Relaxed structures from a DFT study of the reaction HCl(g) → Cl* + H* (dissociative adsorption) at the two atoms of one dimer (bare As and bare As) on clean GaAs(001)-c(4×4)β

They can include metastable forms and reference structures, such as a clean host or a free molecule. Learned potentials proposed many of the starting structures, and made any amorphous part.

A slab (As38ClGa24H13), relaxed in r2SCAN+rVV10 with the first 28 atoms held:
76
Lattice="11.2954 0 0 0 11.2954 0 0 0 27.5" pbc="T T F"
H 0.589 0.589 6
H 6.237 0.589 6
H 2.235 2.235 6
H 7.882 2.235 6
H 5.058 5.058 6
H 10.706 5.058 6
H 0.589 6.237 6
H 6.237 6.237 6
H 2.235 7.882 6
H 7.882 7.882 6
H 5.058 10.706 6
H 10.706 10.706 6
As 1.412 1.412 6.994
As 7.06 1.412 6.994
As 4.236 4.236 6.994
As 9.883 4.236 6.994
As 1.412 7.06 6.994
As 7.06 7.06 6.994
As 4.236 9.883 6.994
As 9.883 9.883 6.994
Ga 2.824 0 8.406
Ga 8.472 0 8.406
Ga 0 2.824 8.406
Ga 5.648 2.824 8.406
Ga 2.824 5.648 8.406
Ga 8.472 5.648 8.406
Ga 0 8.472 8.406
Ga 5.648 8.472 8.406
As 9.879 1.427 9.819
As 4.219 1.473 9.82
As 1.474 4.219 9.819
As 7.09 4.202 9.814
As 4.201 7.091 9.814
As 9.894 7.109 9.817
As 1.428 9.88 9.82
As 7.108 9.894 9.816
Ga 0.043 0.044 11.25
Ga 5.683 0.06 11.183
Ga 5.609 5.611 11.176
Ga 0.062 5.683 11.182
Ga 8.621 8.623 11.246
Ga 2.893 2.893 11.311
Ga 8.546 2.872 11.25
Ga 2.875 8.548 11.253
As 7.103 7.104 12.392
As 10.018 4.234 12.594
As 4.239 10.016 12.602
As 1.455 1.46 12.66
As 7.103 1.455 12.654
As 1.458 7.103 12.652
As 4.268 4.272 12.8
As 9.981 9.984 12.802
Ga 8.514 5.706 13.737
Ga 5.71 8.51 13.749
Ga 2.856 0.072 14.127
Ga 0.071 2.863 14.133
Ga 8.621 0.265 14.174
Ga 5.608 2.68 14.169
Ga 2.672 5.605 14.174
Ga 0.256 8.614 14.168
As 7.176 4.414 15.283
As 9.807 7.057 15.268
As 4.413 7.171 15.292
As 7.069 9.799 15.284
As 4.187 1.401 15.716
As 10.02 1.558 15.718
As 1.388 4.198 15.72
As 1.55 10.019 15.707
As 6.206 6.198 16.744
As 8.035 8.011 16.748
As 5.301 10.747 16.749
As 8.915 3.495 16.798
As 10.747 5.325 16.784
As 3.477 8.912 16.794
H 5.855 9.818 18.942
Cl 6.059 8.82 19.752

A slab (As38ClGa24H13), relaxed in r2SCAN+rVV10 with the first 28 atoms held:
76
Lattice="11.2954 0 0 0 11.2954 0 0 0 27.5" pbc="T T F"
H 0.589 0.589 6
H 6.237 0.589 6
H 2.235 2.235 6
H 7.882 2.235 6
H 5.058 5.058 6
H 10.706 5.058 6
H 0.589 6.237 6
H 6.237 6.237 6
H 2.235 7.882 6
H 7.882 7.882 6
H 5.058 10.706 6
H 10.706 10.706 6
As 1.412 1.412 6.994
As 7.06 1.412 6.994
As 4.236 4.236 6.994
As 9.883 4.236 6.994
As 1.412 7.06 6.994
As 7.06 7.06 6.994
As 4.236 9.883 6.994
As 9.883 9.883 6.994
Ga 2.824 0 8.406
Ga 8.472 0 8.406
Ga 0 2.824 8.406
Ga 5.648 2.824 8.406
Ga 2.824 5.648 8.406
Ga 8.472 5.648 8.406
Ga 0 8.472 8.406
Ga 5.648 8.472 8.406
As 9.88 1.427 9.82
As 4.218 1.474 9.819
As 1.473 4.219 9.82
As 7.09 4.202 9.814
As 4.202 7.09 9.815
As 9.893 7.109 9.816
As 1.427 9.88 9.819
As 7.109 9.893 9.817
Ga 5.683 0.061 11.18
Ga 5.611 5.61 11.177
Ga 0.058 5.683 11.181
Ga 8.623 8.622 11.248
Ga 0.045 0.044 11.251
Ga 2.893 2.892 11.313
Ga 8.547 2.873 11.251
Ga 2.872 8.547 11.251
As 7.107 7.102 12.395
As 10.016 4.236 12.598
As 4.234 10.02 12.595
As 1.458 1.457 12.663
As 7.102 1.456 12.652
As 1.453 7.104 12.651
As 4.271 4.269 12.802
As 9.984 9.983 12.805
Ga 8.513 5.705 13.748
Ga 5.707 8.515 13.735
Ga 2.862 0.073 14.135
Ga 0.072 2.863 14.131
Ga 8.623 0.266 14.169
Ga 5.605 2.67 14.175
Ga 2.67 5.604 14.167
Ga 0.262 8.62 14.173
As 7.178 4.405 15.293
As 9.812 7.05 15.284
As 4.407 7.175 15.271
As 7.052 9.814 15.272
As 4.199 1.387 15.724
As 10.02 1.559 15.714
As 1.389 4.199 15.715
As 1.557 10.018 15.718
As 6.187 6.198 16.727
As 8.005 8.015 16.712
As 8.919 3.486 16.81
As 10.756 5.317 16.799
As 3.492 8.908 16.794
As 5.319 10.743 16.789
H 8.503 7.191 19.311
Cl 8.458 6.019 19.838
